Relaxed structures: Pnma SrCO3(100) on Pnma Ca2Ge(100)

2 cells of SrCO3(100) on 2 of Ca2Ge(100), with [01-1] along [010]; the film is strained by +3.9% and −2.7% in the plane and +0.3% along its normal. The learned potential PET-MAD placed the film on the substrate, for up to three pairs of terminations. DFT then relaxed up to 6 Å on each side of the interface, with the rest of the substrate held and the rest of the film rigid, and the same atoms of each slab alone.

The interface (28 C, 48 Ca, 24 Ge, 84 O and 28 Sr atoms), relaxed in r2SCAN+rVV10:
212
Lattice="-9.6456 0 0 -4.8228 -8.9986 0 0 0 56" pbc="T T F"
Ca -8.441 -1.685 6.505
Ca -3.619 -1.685 6.505
Ca -8.445 -5.35 6.978
Ca -3.622 -5.35 6.978
Ge -10.854 -3.438 7.6
Ge -6.031 -3.438 7.6
Ge -13.263 -8.035 8.072
Ge -8.44 -8.035 8.072
Ca -6.028 -0.519 8.698
Ca -1.205 -0.519 8.698
Ca -10.848 -6.098 9.585
Ca -6.025 -6.098 9.585
Ca -8.438 -2.876 9.951
Ca -3.615 -2.876 9.951
Ca -13.263 -8.309 11.039
Ca -8.441 -8.309 11.039
Ge -8.44 -5.427 11.745
Ge -3.617 -5.427 11.745
Ge -6.029 -0.927 11.692
Ge -1.206 -0.927 11.692
Ca -10.851 -3.813 12.447
Ca -6.028 -3.813 12.447
Ca -10.851 -7.394 13.482
Ca -6.029 -7.394 13.482
Ca -8.44 -1.605 13.763
Ca -3.617 -1.605 13.763
Ca -8.44 -5.186 14.797
Ca -3.617 -5.186 14.797
Ge -10.851 -3.572 15.499
Ge -6.029 -3.572 15.499
Ge -13.263 -8.071 15.553
Ge -8.44 -8.071 15.553
Ca -6.029 -0.687 16.255
Ca -1.206 -0.687 16.255
Ca -10.851 -6.104 17.29
Ca -6.029 -6.104 17.29
Ca -8.44 -2.895 17.571
Ca -3.617 -2.895 17.571
Ca -13.263 -8.312 18.605
Ca -8.44 -8.312 18.605
Ge -6.029 -0.927 19.307
Ge -1.206 -0.927 19.307
Ge -8.44 -5.427 19.361
Ge -3.617 -5.427 19.361
Ca -10.851 -3.813 20.063
Ca -6.028 -3.813 20.063
Ca -10.851 -7.394 21.097
Ca -6.029 -7.394 21.097
Ca -8.44 -1.605 21.378
Ca -3.617 -1.605 21.378
Ca -8.44 -5.186 22.413
Ca -3.617 -5.186 22.413
Ge -8.476 -8.094 22.957
Ge -10.851 -3.572 23.115
Ge -6.029 -3.572 23.115
Ge -13.239 -8.025 23.245
Ca -1.131 -0.708 23.79
Ca -6.091 -0.719 23.956
Ca -11.03 -6.07 24.837
Ca -5.777 -6.042 25.05
Ca -3.557 -2.865 25.328
Ca -8.412 -3.063 25.384
Ca -8.435 -8.198 25.756
Ca -13.379 -8.492 26.496
Ge -1.292 -1.04 26.676
Ge -3.394 -5.462 26.986
Ge -5.812 -0.866 27.157
Ge -8.447 -5.577 27.399
Ca -10.809 -3.65 27.866
Ca -5.659 -4.036 28.169
Ca -10.966 -7.127 28.265
Ca -7.753 -8.611 28.515
O -4.259 -3.095 29.947
O -5.615 -5.638 30.013
O -2.021 -3.112 29.994
C -3.138 -2.474 29.993
O -4.451 -7.546 30.129
C -5.557 -6.935 30.076
O -6.671 -7.591 30.198
O -3.13 -1.191 30.153
O -11.329 -7.487 30.707
Sr -5.614 -1.012 30.654
Sr -7.995 -5.424 30.8
Sr -3.24 -5.343 30.755
Sr -0.664 -0.868 30.834
C -10.358 -6.982 31.398
O -6.845 -3.147 31.614
O -9.326 -7.702 31.654
O -9.07 -3.099 31.705
C -7.945 -2.487 31.729
O -10.419 -5.748 31.765
O -7.914 -1.191 31.802
O -3.21 -3.655 32.785
C -3.198 -2.357 32.81
O -2.076 -1.737 32.848
O -5.585 -8.181 32.879
C -5.565 -6.886 32.855
O -4.437 -6.27 32.856
O -6.671 -6.227 32.891
O -4.313 -1.714 32.853
Sr -7.995 -8.451 33.73
Sr -10.444 -3.972 33.693
Sr -12.851 -8.491 33.77
Sr -5.565 -3.949 33.757
O -11.58 -6.278 34.638
O -10.446 -8.199 34.664
C -10.454 -6.901 34.679
O -9.351 -6.253 34.681
O -8.034 -3.7 34.692
C -8.038 -2.407 34.704
O -9.153 -1.764 34.674
O -6.927 -1.764 34.682
O -6.723 -7.49 35.741
C -5.543 -6.992 35.724
O -5.396 -5.701 35.703
O -4.311 -2.991 35.741
C -3.131 -2.493 35.724
O -2.985 -1.202 35.703
O -4.509 -7.762 35.77
O -2.098 -3.263 35.77
Sr -7.963 -5.43 36.648
Sr -5.551 -0.93 36.648
Sr -3.142 -5.429 36.763
Sr -0.731 -0.93 36.763
O -9.333 -7.762 37.634
O -6.922 -3.263 37.634
O -11.549 -7.49 37.665
C -10.364 -6.99 37.687
O -10.22 -5.695 37.704
O -9.138 -2.991 37.665
C -7.952 -2.491 37.687
O -7.808 -1.196 37.704
O -5.795 -8.204 38.669
C -5.646 -6.912 38.689
O -4.462 -6.416 38.716
O -6.676 -6.143 38.741
O -3.384 -3.705 38.669
C -3.235 -2.413 38.689
O -2.05 -1.917 38.716
O -4.265 -1.644 38.741
Sr -12.868 -8.479 39.616
Sr -10.457 -3.98 39.616
Sr -8.049 -8.477 39.729
Sr -5.637 -3.977 39.729
O -9.292 -6.415 40.636
O -11.502 -6.152 40.608
O -6.881 -1.916 40.636
O -9.091 -1.652 40.608
O -10.612 -8.201 40.673
C -10.468 -6.913 40.661
O -8.201 -3.701 40.673
C -8.057 -2.414 40.661
O -5.396 -5.701 41.638
O -2.985 -1.202 41.638
O -4.509 -7.762 41.705
O -6.723 -7.49 41.675
C -5.543 -6.992 41.659
O -2.098 -3.263 41.705
O -4.311 -2.991 41.675
C -3.131 -2.493 41.659
Sr -7.963 -5.43 42.583
Sr -5.551 -0.93 42.583
Sr -3.142 -5.429 42.697
Sr -0.731 -0.93 42.697
O -9.333 -7.762 43.569
O -11.549 -7.49 43.599
C -10.364 -6.99 43.622
O -10.22 -5.695 43.639
O -6.922 -3.263 43.569
O -9.138 -2.991 43.599
C -7.952 -2.491 43.622
O -7.808 -1.196 43.639
O -5.643 -8.191 44.642
O -3.231 -3.692 44.642
C -5.647 -6.898 44.667
O -6.761 -6.261 44.715
O -4.535 -6.257 44.706
C -3.236 -2.398 44.667
O -4.35 -1.761 44.715
O -2.124 -1.757 44.706
Sr -12.826 -8.447 45.554
Sr -10.414 -3.948 45.554
Sr -8.04 -8.478 45.676
Sr -5.628 -3.978 45.676
O -11.545 -6.226 46.42
O -9.133 -1.727 46.42
O -10.449 -8.165 46.531
C -10.43 -6.875 46.52
O -9.322 -6.242 46.531
O -8.038 -3.665 46.531
C -8.019 -2.376 46.52
O -6.91 -1.743 46.531
O -4.485 -7.648 47.629
O -2.074 -3.149 47.629
O -6.703 -7.717 47.719
C -5.622 -7.037 47.671
O -5.65 -5.748 47.73
O -4.292 -3.217 47.719
C -3.211 -2.538 47.671
O -3.239 -1.249 47.73
Sr -3.126 -5.522 48.407
Sr -0.715 -1.023 48.407
Sr -8.153 -5.3 48.619
Sr -5.742 -0.801 48.619
O -11.586 -7.581 49.34
O -9.175 -3.081 49.34
C -10.472 -6.944 49.436
O -10.491 -5.65 49.42
C -8.06 -2.445 49.436
O -8.08 -1.15 49.42
O -9.352 -7.572 49.451
O -6.941 -3.073 49.451

The strained slab of Pnma SrCO3(100) alone (28 C, 84 O and 28 Sr atoms), relaxed in r2SCAN+rVV10:
140
Lattice="-9.6456 0 0 -4.8228 -8.9986 0 0 0 33.6" pbc="T T F"
O -4.527 -7.578 7.035
O -2.116 -3.079 7.036
O -6.765 -7.582 7.15
C -5.646 -6.948 7.052
O -5.666 -5.651 7.06
C -3.235 -2.448 7.052
O -3.255 -1.152 7.06
O -4.353 -3.083 7.15
Sr -3.334 -5.298 7.869
Sr -0.923 -0.799 7.868
Sr -7.945 -5.524 8.056
Sr -5.533 -1.024 8.056
O -11.535 -7.705 8.755
O -9.312 -7.649 8.842
C -10.448 -7.031 8.804
O -10.469 -5.74 8.757
O -9.124 -3.206 8.755
O -6.901 -3.15 8.842
C -8.037 -2.532 8.804
O -8.057 -1.241 8.757
O -5.637 -8.162 9.946
O -4.508 -6.237 9.95
O -3.225 -3.663 9.946
O -2.096 -1.737 9.949
C -5.618 -6.871 9.96
C -3.207 -2.372 9.96
O -6.734 -6.223 10.061
O -4.322 -1.724 10.061
Sr -12.865 -8.473 10.792
Sr -10.453 -3.974 10.792
Sr -8.01 -8.447 10.919
Sr -5.598 -3.948 10.919
O -10.467 -8.19 11.836
C -10.473 -6.896 11.813
O -11.591 -6.261 11.764
O -9.362 -6.251 11.78
O -8.056 -3.691 11.836
C -8.062 -2.396 11.813
O -9.18 -1.762 11.764
O -6.951 -1.752 11.78
O -5.402 -5.699 12.832
O -2.99 -1.2 12.832
O -4.514 -7.761 12.899
O -6.728 -7.488 12.87
C -5.548 -6.991 12.853
O -2.103 -3.261 12.899
O -4.316 -2.989 12.87
C -3.136 -2.491 12.853
Sr -7.968 -5.428 13.777
Sr -5.556 -0.929 13.777
Sr -3.147 -5.428 13.892
Sr -0.736 -0.928 13.892
O -9.338 -7.76 14.763
O -11.554 -7.489 14.793
C -10.369 -6.988 14.816
O -10.225 -5.694 14.833
O -6.927 -3.261 14.763
O -9.143 -2.99 14.793
C -7.957 -2.489 14.816
O -7.813 -1.194 14.833
O -5.8 -8.202 15.798
C -5.651 -6.911 15.818
O -4.467 -6.414 15.845
O -3.389 -3.703 15.798
C -3.24 -2.411 15.818
O -2.055 -1.915 15.845
O -6.681 -6.141 15.869
O -4.269 -1.642 15.869
Sr -12.873 -8.477 16.745
Sr -10.462 -3.978 16.745
Sr -8.053 -8.475 16.858
Sr -5.642 -3.976 16.858
O -11.507 -6.15 17.737
O -9.096 -1.651 17.737
O -10.617 -8.199 17.801
C -10.473 -6.912 17.79
O -9.297 -6.413 17.765
O -8.206 -3.7 17.801
C -8.062 -2.413 17.79
O -6.886 -1.914 17.765
O -4.514 -7.761 18.834
O -6.728 -7.488 18.804
C -5.548 -6.991 18.788
O -5.402 -5.699 18.767
O -2.103 -3.261 18.834
O -4.316 -2.989 18.804
C -3.136 -2.491 18.788
O -2.99 -1.2 18.767
Sr -7.968 -5.428 19.712
Sr -5.556 -0.929 19.712
Sr -3.147 -5.428 19.826
Sr -0.736 -0.928 19.826
O -9.338 -7.76 20.697
O -11.554 -7.489 20.728
O -6.927 -3.261 20.697
O -9.143 -2.99 20.728
C -10.369 -6.988 20.751
O -10.225 -5.694 20.768
C -7.957 -2.489 20.751
O -7.813 -1.194 20.768
O -5.647 -8.19 21.771
C -5.652 -6.896 21.796
O -6.766 -6.259 21.844
O -4.54 -6.255 21.834
O -3.236 -3.69 21.771
C -3.241 -2.397 21.796
O -4.355 -1.76 21.844
O -2.129 -1.756 21.834
Sr -12.831 -8.446 22.683
Sr -10.419 -3.947 22.683
Sr -8.044 -8.476 22.805
Sr -5.633 -3.977 22.805
O -11.55 -6.224 23.549
O -9.139 -1.725 23.549
C -10.435 -6.873 23.649
C -8.024 -2.374 23.649
O -10.454 -8.163 23.659
O -9.327 -6.24 23.66
O -8.043 -3.664 23.659
O -6.915 -1.741 23.66
O -6.708 -7.715 24.848
O -4.49 -7.647 24.758
C -5.627 -7.036 24.8
O -4.297 -3.216 24.848
O -2.079 -3.147 24.758
C -3.216 -2.536 24.8
O -5.655 -5.747 24.859
O -3.244 -1.247 24.859
Sr -3.131 -5.521 25.536
Sr -0.72 -1.022 25.536
Sr -8.158 -5.299 25.747
Sr -5.747 -0.799 25.747
O -11.591 -7.579 26.468
O -10.496 -5.648 26.549
O -9.18 -3.08 26.468
O -8.085 -1.149 26.549
O -9.357 -7.571 26.58
C -10.477 -6.943 26.565
O -6.946 -3.071 26.58
C -8.066 -2.443 26.565
